Relaxed point defects in Sr4Zr3O10 (Pbca)

Each is one defect in a periodic cell, named by the atoms that it adds and removes. Nearby atoms may have rearranged, and its site needn't be the most stable one. Unless it was free, the lattice is the bulk crystal's, which may come from another functional.

One interstitial Sr atom (O160Sr65Zr48, charge +2), loosely relaxed in r2SCAN:
273
Lattice="0 11.6633 0 -11.6338 5.8316 0 0 0 29.1255" pbc="T T T"
O -1.241 1.658 0.298
O -7.477 4.561 0.284
O -1.664 4.584 0.298
O -7.068 7.471 0.322
O -1.249 7.488 0.284
O -7.473 10.393 0.307
O -1.668 10.421 0.263
O -7.06 13.31 0.292
Sr -5.81 3.036 1.988
Sr -0.035 3.076 1.999
O -5.387 5.638 2.031
O -11.219 5.7 2.006
Sr -8.697 5.984 1.986
Sr -2.874 6.007 2.005
O -9.175 8.649 2.025
O -3.293 8.707 2.001
Sr -5.818 8.888 2.006
Sr -0.007 8.865 1.981
O -5.395 11.546 2.037
Sr -8.714 11.819 1.995
Sr -2.88 11.87 1.977
O -9.137 14.443 2.025
O -3.241 2.88 2.096
O -11.288 11.571 2.087
O -1.217 1.662 3.839
O -7.47 4.565 3.803
O -7.117 7.461 3.756
O -7.466 10.386 3.818
O -1.687 10.454 3.789
O -7.081 13.322 3.787
O -1.311 7.479 3.868
Zr -8.72 8.736 4.046
Zr -2.938 8.844 4.025
Zr -11.606 17.433 4.027
O -1.696 4.637 4.057
Zr -5.836 5.817 4.063
Zr -11.614 11.668 4.145
Zr -5.807 11.681 4.092
Zr -8.74 14.558 4.087
Zr -2.89 2.936 4.166
O -4.295 7.236 4.163
O -9.956 7.029 4.321
O -10.425 15.764 4.263
O -10.419 9.97 4.378
O -4.543 10.074 4.402
O -9.962 12.893 4.396
O -4.203 12.99 4.359
O -4.492 4.254 4.509
Sr -2.999 6.158 5.789
Sr -11.426 8.261 5.882
Sr -8.63 5.675 5.974
Sr -5.908 8.633 5.953
Sr -0.083 8.691 5.983
Sr -8.646 11.467 5.973
Sr -2.839 11.608 5.977
Sr -5.902 14.412 5.96
O -6.121 6.029 6.142
O -2.637 8.706 6.128
O -8.448 8.791 6.138
O -0.283 11.603 6.142
O -6.187 11.772 6.145
O -8.371 14.755 6.133
O -2.48 2.675 6.271
O -0.303 6.068 6.281
Sr -1.438 4.393 7.509
O -3.221 5.913 8.285
O -11.26 8.79 8.298
O -5.628 2.932 8.403
O -9.056 5.877 8.384
O -5.518 8.849 8.379
O -3.334 11.659 8.408
O -8.796 11.833 8.389
O -11.205 14.591 8.41
Sr -5.728 5.675 8.539
Sr -5.859 11.468 8.546
Sr -8.653 14.483 8.531
Sr -8.745 8.57 8.56
Sr -3.017 8.646 8.557
Sr -11.555 17.337 8.579
Sr -3.255 2.433 8.681
Sr -11.163 12.081 8.677
O -1.689 4.121 9.942
O -1.624 10.001 10.12
O -1.294 1.261 10.161
O -7.053 7.043 10.162
O -1.25 7.101 10.207
O -7.488 9.941 10.229
O -7.498 4.144 10.266
O -7.001 12.854 10.333
Zr -0.011 2.932 10.396
Zr -8.706 5.835 10.449
Zr -2.867 5.808 10.423
Zr -5.826 8.705 10.451
Zr -8.639 11.638 10.51
Zr -2.901 11.587 10.493
Zr -11.63 14.632 10.509
Zr -5.862 14.567 10.518
O -10.402 10.448 10.626
O -4.529 4.52 10.675
O -4.165 7.423 10.668
O -9.988 7.503 10.681
O -9.978 13.294 10.694
O -4.534 10.324 10.786
O -4.191 13.257 10.795
O -10.394 16.266 10.765
O -0.395 2.878 12.456
O -2.473 5.656 12.458
O -8.323 5.763 12.514
Sr -5.787 5.95 12.532
O -6.225 8.574 12.509
O -0.405 8.637 12.516
Sr -8.737 8.868 12.544
Sr -2.943 8.856 12.548
O -8.311 11.506 12.535
O -2.459 11.495 12.512
Sr -11.582 11.817 12.546
O -6.235 14.513 12.544
Sr -2.93 3.042 12.56
Sr -11.586 6.035 12.554
Sr -5.776 11.813 12.561
Sr -8.75 14.76 12.559
O -4.546 4.54 14.24
O -4.16 7.441 14.223
O -9.987 7.474 14.235
O -4.544 10.36 14.239
O -9.965 13.305 14.24
O -4.168 13.279 14.235
O -10.376 16.22 14.241
O -10.38 10.396 14.263
Zr -8.723 5.817 14.581
Zr -2.901 5.8 14.561
Zr -11.625 8.743 14.561
Zr -5.813 8.715 14.569
Zr -8.719 11.643 14.593
Zr -2.901 11.625 14.575
Zr -11.62 14.562 14.584
Zr -5.808 14.559 14.596
O -1.239 1.23 14.811
O -1.669 4.128 14.848
O -1.232 7.046 14.826
O -7.48 4.146 14.869
O -7.063 7.057 14.882
O -7.47 9.967 14.866
O -1.654 9.964 14.886
O -7.053 12.887 14.874
Sr -2.865 2.733 16.618
O -5.382 3.009 16.615
Sr -5.829 5.66 16.621
Sr -0.026 5.653 16.615
O -9.153 5.925 16.609
O -3.299 5.907 16.593
Sr -8.697 8.569 16.618
Sr -2.872 8.558 16.621
O -11.23 8.828 16.597
O -5.385 8.815 16.603
Sr -5.833 11.472 16.62
Sr -0.032 11.488 16.607
O -9.141 11.748 16.615
O -3.307 11.752 16.603
Sr -8.69 14.399 16.625
O -11.207 14.649 16.61
O -1.25 1.246 18.369
O -7.459 4.166 18.37
O -1.645 4.161 18.371
O -7.071 7.08 18.369
O -1.25 7.077 18.369
O -7.457 9.996 18.364
O -1.643 9.993 18.37
O -7.067 12.912 18.369
Zr -5.802 2.91 18.692
Zr -8.728 5.827 18.685
Zr -2.906 5.823 18.687
Zr -11.62 8.742 18.688
Zr -5.803 8.739 18.682
Zr -8.724 11.658 18.694
Zr -2.907 11.657 18.689
Zr -11.621 14.572 18.693
O -4.563 4.572 18.936
O -9.967 7.487 18.933
O -4.147 7.482 18.923
O -10.379 10.398 18.931
O -4.563 10.401 18.924
O -9.964 13.315 18.947
O -4.148 13.316 18.937
O -10.379 16.229 18.935
Sr -0.049 0.154 20.554
Sr -2.843 3.068 20.557
Sr -5.87 5.986 20.557
Sr -0.051 5.981 20.557
Sr -8.656 8.893 20.554
Sr -2.848 8.894 20.553
Sr -5.865 11.814 20.555
Sr -8.66 14.737 20.557
O -0.355 2.791 20.727
O -8.361 5.713 20.728
O -2.542 5.706 20.726
O -6.162 8.622 20.724
O -0.358 8.618 20.73
O -8.353 11.526 20.731
O -2.543 11.536 20.728
O -6.169 14.458 20.731
O -3.263 2.804 22.944
O -11.259 5.716 22.935
O -5.456 5.704 22.942
O -9.073 8.631 22.942
O -3.272 8.617 22.933
O -11.267 11.528 22.942
O -5.449 11.541 22.94
O -9.082 14.455 22.938
Sr -5.754 3.066 23.121
Sr -8.77 5.991 23.121
Sr -2.961 5.983 23.119
Sr -11.568 8.897 23.118
Sr -5.76 8.899 23.118
Sr -8.774 11.816 23.119
Sr -2.96 11.827 23.117
Sr -11.572 14.734 23.117
O -1.243 1.659 24.731
O -7.473 4.572 24.745
O -1.658 4.574 24.747
O -7.059 7.489 24.745
O -1.241 7.486 24.729
O -7.471 10.406 24.742
O -1.651 10.402 24.716
O -7.061 13.318 24.733
Zr -0.002 0.001 24.978
Zr -2.896 2.915 24.988
Zr -5.816 5.829 24.987
Zr -0.002 5.828 24.983
Zr -8.714 8.747 24.987
Zr -2.896 8.747 24.973
Zr -5.817 11.663 24.985
Zr -8.714 14.575 24.982
O -4.554 4.167 25.301
O -9.976 7.085 25.297
O -4.161 7.083 25.296
O -10.371 9.998 25.301
O -4.553 9.999 25.291
O -9.982 12.914 25.297
O -4.161 12.917 25.297
O -10.37 15.833 25.293
Sr -5.786 8.571 27.048
O -2.483 8.836 27.046
O -0.419 11.762 27.049
Sr -11.598 14.401 27.046
O -2.49 3.001 27.074
Sr -8.744 5.647 27.053
Sr -2.933 5.661 27.059
O -6.221 5.922 27.068
O -0.407 5.92 27.07
Sr -11.598 8.576 27.059
O -8.306 8.849 27.067
Sr -8.742 11.502 27.061
Sr -2.939 11.5 27.065
O -6.215 11.765 27.065
Sr -5.79 14.403 27.06
O -8.314 14.647 27.06
O -4.574 4.135 28.809
O -9.962 7.061 28.795
O -4.146 7.062 28.835
O -10.397 9.98 28.838
O -4.578 9.977 28.783
O -9.964 12.882 28.838
O -10.394 15.801 28.798
O -4.139 12.901 28.872
Zr -2.895 2.92 29.107
Zr -5.813 5.812 29.104
Zr -0.003 5.822 29.099
Zr -8.719 8.732 29.095
Zr -2.898 8.75 29.073
Zr -5.818 11.642 29.105
Zr 0 11.647 29.075
Zr -8.717 14.566 29.1

O in place of one Sr atom (O161Sr63Zr48, charge -2), loosely relaxed in r2SCAN:
272
Lattice="0 11.6633 0 -11.6338 5.8316 0 0 0 29.1255" pbc="T T T"
Zr -5.81 5.816 0.017
Zr -5.806 11.657 0
Zr -8.714 14.574 0.003
O -1.233 1.654 0.272
O -1.667 4.568 0.29
O -7.068 7.473 0.329
O -1.263 7.487 0.32
O -7.491 10.41 0.307
O -1.662 10.395 0.345
O -7.061 13.31 0.337
O -7.479 4.566 0.364
Sr -5.838 3.076 2.031
Sr -0.024 3.082 1.998
Sr -8.702 6.01 2.025
Sr -2.857 6.005 2.008
Sr -5.851 8.917 2.017
Sr -0.026 8.889 2.02
O -11.239 11.559 2.046
Sr -8.711 11.824 2.012
Sr -2.882 11.825 2.025
O -3.309 2.79 2.061
O -11.218 5.716 2.059
O -5.375 5.724 2.077
O -9.141 8.647 2.053
O -3.332 8.636 2.07
O -5.399 11.563 2.07
O -9.143 14.463 2.068
O -1.246 1.661 3.818
O -7.472 4.574 3.826
O -1.663 4.576 3.82
O -7.069 7.489 3.822
O -1.257 7.489 3.826
O -7.472 10.406 3.823
O -1.66 10.408 3.827
O -7.067 13.325 3.833
Zr -2.913 2.902 4.12
Zr -5.805 5.819 4.123
Zr -8.736 8.736 4.104
Zr -2.922 8.736 4.121
Zr -11.626 11.648 4.102
Zr -5.811 11.653 4.122
Zr -8.735 14.567 4.115
Zr -11.626 17.481 4.113
O -4.564 4.163 4.406
O -9.974 7.079 4.385
O -4.166 7.089 4.422
O -10.385 9.998 4.38
O -4.566 10.002 4.409
O -9.98 12.913 4.39
O -4.16 12.916 4.405
O -10.384 15.828 4.398
Sr -0.049 2.742 5.984
Sr -8.673 5.657 5.987
Sr -2.842 5.656 5.988
Sr -5.887 8.574 5.988
Sr -0.057 8.566 5.988
Sr -8.676 11.487 5.987
Sr -2.846 11.488 5.99
Sr -5.884 14.406 5.991
O -2.529 3.024 6.178
O -6.195 5.94 6.182
O -0.36 5.936 6.172
O -8.374 8.859 6.173
O -2.533 8.864 6.182
O -6.195 11.774 6.182
O -0.362 11.78 6.176
O -8.367 14.689 6.18
O -5.448 3.028 8.385
O -9.098 5.941 8.386
O -3.278 5.947 8.384
O -11.267 8.86 8.383
O -5.457 8.858 8.384
O -9.099 11.777 8.385
O -3.281 11.772 8.385
O -11.273 14.69 8.389
Sr -2.963 2.74 8.552
Sr -5.765 5.66 8.554
Sr -8.783 8.573 8.553
Sr -2.967 8.577 8.554
Sr -11.584 11.49 8.553
Sr -5.766 11.49 8.554
Sr -8.786 14.406 8.555
Sr -11.582 17.32 8.553
O -1.25 1.246 10.164
O -7.483 4.162 10.165
O -1.667 4.163 10.166
O -7.067 7.078 10.17
O -1.248 7.076 10.175
O -7.485 9.995 10.168
O -1.668 9.993 10.173
O -7.066 12.911 10.168
Zr -0.012 2.906 10.432
Zr -8.721 5.821 10.434
Zr -2.905 5.822 10.433
Zr -5.83 8.739 10.434
Zr -0.013 8.739 10.438
Zr -8.722 11.655 10.433
Zr -2.905 11.654 10.435
Zr -5.829 14.571 10.433
O -4.569 4.577 10.743
O -9.98 7.491 10.742
O -4.165 7.493 10.742
O -10.386 10.408 10.743
O -4.57 10.407 10.743
O -9.982 13.324 10.746
O -4.164 13.324 10.742
O -10.386 16.239 10.745
O -0.43 2.81 12.492
Sr -2.941 3.086 12.524
O -8.302 5.718 12.5
O -2.499 5.727 12.501
Sr -11.614 6.002 12.525
Sr -5.79 6.001 12.524
O -6.247 8.643 12.5
O -0.427 8.644 12.505
Sr -8.761 8.922 12.519
Sr -2.941 8.92 12.524
O -8.305 11.565 12.499
O -2.495 11.561 12.502
Sr -11.616 11.836 12.52
Sr -5.793 11.837 12.522
O -6.24 14.478 12.502
Sr -8.757 14.745 12.526
O -4.58 4.577 14.244
O -9.98 7.486 14.216
O -4.165 7.493 14.227
O -10.389 10.41 14.211
O -4.576 10.41 14.226
O -9.981 13.324 14.236
O -4.161 13.328 14.231
O -10.392 16.238 14.232
Zr -0.003 2.914 14.556
Zr -8.731 5.829 14.554
Zr -2.916 5.829 14.561
Zr -5.823 8.747 14.557
Zr -0.006 8.745 14.567
Zr -8.734 11.659 14.556
Zr -2.918 11.662 14.563
Zr -5.824 14.574 14.562
O -1.679 4.153 14.848
O -7.061 12.898 14.845
O -1.246 1.237 14.852
O -7.493 4.15 14.857
O -7.064 7.07 14.86
O -1.249 7.07 14.859
O -7.496 9.984 14.854
O -1.679 9.988 14.859
Sr -2.89 2.745 16.607
O -5.418 2.995 16.604
Sr -5.858 5.646 16.613
Sr -0.03 5.664 16.618
O -9.147 5.922 16.591
O -3.343 5.939 16.592
Sr -8.702 8.576 16.617
Sr -2.888 8.573 16.614
O -11.199 8.863 16.561
O -5.404 8.867 16.589
Sr -5.859 11.504 16.614
Sr -0.035 11.486 16.61
O -9.137 11.777 16.594
O -3.347 11.78 16.597
Sr -8.709 14.407 16.614
O -11.229 14.686 16.601
O -1.26 1.258 18.312
O -1.673 4.181 18.328
O -1.685 10.003 18.348
O -7.492 4.164 18.36
O -7.066 7.086 18.36
O -1.26 7.081 18.366
O -7.484 10.012 18.368
O -7.072 12.915 18.385
Zr -5.812 2.924 18.706
Zr -8.749 5.84 18.677
Zr -2.927 5.833 18.676
Zr -11.631 8.763 18.67
Zr -5.817 8.765 18.674
Zr -0.017 8.765 18.709
Zr -8.757 11.674 18.69
Zr -2.91 11.688 18.685
O -4.618 4.619 18.898
O -9.939 7.531 18.889
O -4.141 7.524 18.905
O -4.584 10.444 18.919
O -10.423 10.459 18.875
O -9.963 13.364 18.921
O -10.429 16.285 18.943
O -4.137 13.364 18.951
Sr -0.036 0.276 20.644
O -0.35 2.808 20.623
Sr -2.775 3.072 20.629
Sr -0.099 5.94 20.599
Sr -5.882 6.017 20.555
Sr -8.692 8.905 20.614
Sr -2.886 8.939 20.569
Sr -5.904 11.81 20.562
Sr -8.692 14.767 20.564
O -8.371 5.712 20.705
O -2.598 5.695 20.72
O -0.409 8.636 20.704
O -6.133 8.658 20.695
O -8.411 11.534 20.733
O -2.539 11.587 20.729
O -6.21 14.473 20.733
O -3.375 2.782 22.947
O -8.449 8.42 22.923
O -3.278 8.59 22.948
O -5.506 11.54 22.941
O -11.401 12.134 22.918
O -11.215 17.227 22.942
O -5.529 5.789 22.96
O -9.017 14.513 22.963
Sr -8.736 5.939 23.111
Sr -2.989 6.023 23.12
Sr -5.873 8.842 23.132
Sr -3.002 11.837 23.139
Sr -8.82 11.878 23.139
Sr -11.593 14.654 23.117
Sr -5.817 3.083 23.153
O -10.38 10.008 24.234
O -1.673 10.403 24.722
O -7.487 4.59 24.802
O -1.752 4.681 24.824
O -7.553 10.468 24.839
O -7.084 13.33 24.771
O -1.366 1.548 24.868
Zr -2.857 2.939 24.924
Zr -0.044 5.842 24.903
Zr -11.626 5.853 24.911
O -1.269 7.523 24.873
Zr -8.712 8.722 24.935
Zr -5.817 5.83 25.036
O -7.007 7.514 24.985
Zr -2.919 8.766 24.992
Zr -5.845 11.667 24.993
Zr -8.745 14.587 25.028
O -4.575 4.16 25.274
O -9.964 7.079 25.282
O -4.153 7.075 25.325
O -4.594 10 25.285
O -9.971 12.9 25.313
O -4.214 12.944 25.281
O -10.384 15.825 25.34
O -10.36 10.055 25.73
Sr -2.905 5.661 27.046
Sr -0.02 8.597 27.043
Sr -2.895 11.569 27
Sr -5.753 14.423 27.042
Sr -0.05 2.625 27.115
O -2.559 3.003 27.073
Sr -8.741 5.69 27.054
O -6.195 5.84 27.12
O -0.414 6.005 27.072
Sr -5.8 8.569 27.074
O -8.304 8.796 27.091
O -2.55 8.918 27.092
Sr -8.699 11.536 27.084
O -0.365 11.696 27.078
O -6.191 11.772 27.094
O -8.291 14.663 27.103
O -9.963 7.044 28.843
O -4.137 7.045 28.838
O -10.429 9.95 28.818
O -4.118 12.862 28.848
O -4.605 4.106 28.889
O -4.624 9.943 28.896
O -9.941 12.875 28.868
O -10.404 15.776 28.854
Zr -2.918 2.908 29.117
Zr 0 5.829 29.068
Zr -8.729 8.741 29.086
Zr -2.921 8.751 29.118
Zr -11.628 17.452 29.115

O in place of one Sr atom (O161Sr63Zr48, charge -1, atomic moments summing to 0.9 μB), loosely relaxed in r2SCAN:
272
Lattice="0 11.6633 0 -11.6338 5.8316 0 0 0 29.1255" pbc="T T T"
Zr -5.813 11.659 -0.002
Zr -8.72 14.58 0.001
O -1.25 1.662 0.267
O -7.487 4.592 0.3
O -1.669 4.574 0.275
O -7.069 7.499 0.326
O -1.26 7.495 0.304
O -7.503 10.422 0.278
O -1.664 10.404 0.333
O -7.062 13.322 0.316
O -3.328 2.813 2.041
Sr -5.85 3.09 2.026
Sr -0.036 3.085 2.006
O -11.216 5.722 2.046
O -5.398 5.734 2.041
Sr -8.699 6.009 2.022
Sr -2.87 6.004 2.009
O -9.147 8.66 2.029
Sr -5.845 8.92 2.023
Sr -0.024 8.896 2.021
O -11.236 11.549 2.032
Sr -8.713 11.83 2.018
Sr -2.886 11.836 2.024
O -3.333 8.634 2.055
O -5.407 11.564 2.054
O -9.134 14.482 2.053
O -1.254 1.662 3.8
O -7.475 4.579 3.808
O -1.664 4.577 3.806
O -7.073 7.493 3.803
O -1.255 7.491 3.811
O -7.476 10.409 3.809
O -1.662 10.41 3.811
O -7.068 13.33 3.818
Zr -2.919 2.908 4.113
Zr -5.81 5.826 4.113
Zr -8.739 8.74 4.104
Zr -2.92 8.739 4.115
Zr -11.628 11.651 4.097
Zr -5.814 11.657 4.119
Zr -8.735 14.573 4.117
Zr -11.629 17.484 4.11
O -4.575 4.164 4.376
O -9.973 7.08 4.365
O -4.162 7.084 4.39
O -10.391 9.994 4.368
O -4.572 9.999 4.387
O -9.975 12.911 4.367
O -4.158 12.913 4.382
O -10.39 15.827 4.386
Sr -0.056 2.749 5.988
Sr -8.677 5.665 5.989
Sr -2.848 5.664 5.989
Sr -5.881 8.578 5.99
Sr -0.056 8.567 5.991
Sr -8.681 11.492 5.99
Sr -2.853 11.492 5.992
Sr -5.876 14.412 5.993
O -2.546 3.03 6.166
O -6.19 5.944 6.167
O -0.358 5.935 6.162
O -8.374 8.857 6.162
O -2.54 8.858 6.171
O -6.191 11.776 6.173
O -0.364 11.786 6.166
O -8.366 14.692 6.172
O -5.453 3.028 8.389
O -9.094 5.941 8.388
O -3.275 5.945 8.387
O -11.274 8.859 8.386
O -5.459 8.857 8.387
O -9.096 11.775 8.389
O -3.276 11.77 8.389
O -11.277 14.688 8.391
Sr -2.965 2.742 8.56
Sr -5.766 5.662 8.56
Sr -8.786 8.575 8.56
Sr -2.967 8.579 8.563
Sr -11.585 11.491 8.561
Sr -5.766 11.493 8.563
Sr -8.787 14.408 8.563
Sr -11.583 17.323 8.56
O -1.251 1.245 10.175
O -7.483 4.162 10.173
O -1.667 4.163 10.175
O -7.067 7.078 10.177
O -1.249 7.076 10.183
O -7.485 9.994 10.175
O -1.667 9.993 10.183
O -7.067 12.911 10.176
Zr -0.012 2.905 10.441
Zr -8.721 5.82 10.442
Zr -2.906 5.822 10.441
Zr -5.829 8.738 10.441
Zr -0.012 8.738 10.446
Zr -8.722 11.654 10.441
Zr -2.905 11.653 10.445
Zr -5.829 14.571 10.441
O -4.571 4.577 10.748
O -9.979 7.491 10.746
O -4.164 7.493 10.748
O -10.386 10.407 10.748
O -4.571 10.407 10.748
O -4.164 13.324 10.747
O -10.386 16.238 10.749
O -9.98 13.324 10.751
O -0.427 2.809 12.502
Sr -2.941 3.082 12.533
O -8.304 5.718 12.51
O -2.503 5.726 12.513
Sr -11.613 5.998 12.533
Sr -5.789 5.997 12.533
O -6.241 8.641 12.51
O -0.422 8.642 12.516
Sr -8.76 8.917 12.528
Sr -2.94 8.916 12.534
O -8.308 11.562 12.51
O -2.499 11.559 12.514
Sr -11.616 11.83 12.53
Sr -5.792 11.833 12.532
O -6.236 14.477 12.513
Sr -8.757 14.741 12.535
O -9.977 7.486 14.233
O -4.161 7.495 14.248
O -10.389 10.411 14.231
O -4.576 10.41 14.249
O -4.159 13.327 14.247
O -10.392 16.239 14.249
O -4.58 4.577 14.262
O -9.977 13.324 14.257
Zr -0.003 2.912 14.563
Zr -8.729 5.827 14.562
Zr -2.915 5.827 14.571
Zr -5.823 8.744 14.564
Zr -0.005 8.743 14.576
Zr -8.731 11.656 14.564
Zr -2.915 11.661 14.574
Zr -5.823 14.572 14.571
O -1.246 1.237 14.865
O -7.491 4.15 14.871
O -1.676 4.154 14.863
O -7.061 7.068 14.872
O -1.249 7.071 14.874
O -7.493 9.982 14.865
O -1.675 9.988 14.875
O -7.06 12.897 14.859
Sr -2.89 2.744 16.613
O -5.421 2.988 16.621
Sr -5.857 5.641 16.622
Sr -0.024 5.66 16.621
O -9.14 5.923 16.604
O -3.343 5.933 16.607
Sr -8.701 8.574 16.621
Sr -2.888 8.569 16.615
O -11.199 8.855 16.571
O -5.409 8.863 16.605
Sr -5.853 11.502 16.617
Sr -0.03 11.484 16.614
O -9.124 11.764 16.612
O -3.343 11.784 16.613
Sr -8.703 14.401 16.617
O -11.221 14.682 16.611
O -1.25 1.248 18.337
O -1.67 4.172 18.346
O -7.49 4.156 18.379
O -7.058 7.076 18.389
O -1.26 7.077 18.376
O -7.493 9.984 18.408
O -1.683 9.994 18.36
O -7.067 12.898 18.408
Zr -5.806 2.916 18.715
Zr -8.745 5.833 18.679
Zr -2.925 5.827 18.684
Zr -11.626 8.756 18.672
Zr -5.802 8.754 18.678
Zr -0.012 8.758 18.705
Zr -8.754 11.664 18.697
Zr -2.905 11.685 18.692
O -4.614 4.608 18.922
O -9.926 7.53 18.898
O -4.14 7.514 18.925
O -10.411 10.442 18.883
O -4.578 10.435 18.928
O -9.964 13.346 18.936
O -10.42 16.274 18.947
O -4.136 13.355 18.971
Sr -8.694 14.765 20.548
Sr -0.027 0.265 20.636
O -0.325 2.807 20.634
Sr -2.763 3.067 20.626
Sr -0.084 5.935 20.59
Sr -5.889 6.01 20.565
Sr -8.657 8.875 20.576
Sr -2.868 8.938 20.553
Sr -5.904 11.798 20.557
O -8.382 5.713 20.722
O -2.581 5.688 20.728
O -0.4 8.642 20.707
O -6.136 8.659 20.713
O -2.529 11.574 20.739
O -6.223 14.455 20.742
O -8.417 11.485 20.758
O -3.262 8.612 22.943
O -5.488 11.531 22.937
O -11.402 12.147 22.922
O -3.369 2.783 22.954
O -5.493 5.736 22.962
O -8.363 8.282 22.975
O -9.022 14.561 22.963
O -11.24 17.228 22.956
Sr -5.808 3.049 23.134
Sr -8.768 5.815 23.136
Sr -2.971 6.038 23.098
Sr -5.794 8.894 23.112
Sr -2.991 11.835 23.131
Sr -8.82 11.916 23.14
Sr -11.603 14.668 23.107
O -10.354 9.987 24.232
O -1.673 10.409 24.737
O -7.104 13.306 24.741
O -7.461 4.562 24.826
O -1.758 4.689 24.813
O -7.095 7.501 24.756
O -7.553 10.446 24.794
Zr -0.005 0.029 24.928
O -1.364 1.562 24.859
Zr -2.852 2.939 24.924
Zr -0.053 5.852 24.894
O -1.276 7.524 24.869
Zr -5.789 5.788 25.015
Zr -8.745 8.743 25.03
Zr -2.913 8.775 24.995
Zr -5.849 11.665 24.985
Zr -8.747 14.578 25.037
O -4.581 4.171 25.311
O -9.981 7.095 25.308
O -4.19 7.104 25.306
O -4.595 10.002 25.273
O -9.975 12.901 25.308
O -4.228 12.954 25.279
O -10.369 15.843 25.34
O -10.373 10.059 25.726
Sr -2.902 5.667 27.043
Sr -0.024 8.598 27.046
Sr -2.911 11.564 27.007
Sr -5.755 14.382 27.047
Sr -0.078 2.633 27.136
O -2.557 3.004 27.065
Sr -8.769 5.661 27.068
O -6.253 5.995 27.067
O -0.415 6.009 27.065
Sr -5.751 8.59 27.081
O -8.259 8.774 27.053
O -2.556 8.914 27.082
Sr -8.707 11.573 27.101
O -0.385 11.707 27.077
O -6.203 11.757 27.077
O -8.291 14.633 27.092
O -4.605 4.15 28.817
O -9.975 7.067 28.821
O -4.147 7.068 28.807
O -10.406 9.972 28.769
O -4.146 12.889 28.82
O -10.395 15.8 28.824
O -4.612 9.964 28.872
O -9.954 12.896 28.859
Zr -2.932 2.921 29.108
Zr -5.82 5.843 29.114
Zr -0.003 5.832 29.067
Zr -8.732 8.746 29.097
Zr -2.915 8.755 29.121
Zr -0.002 11.631 29.115
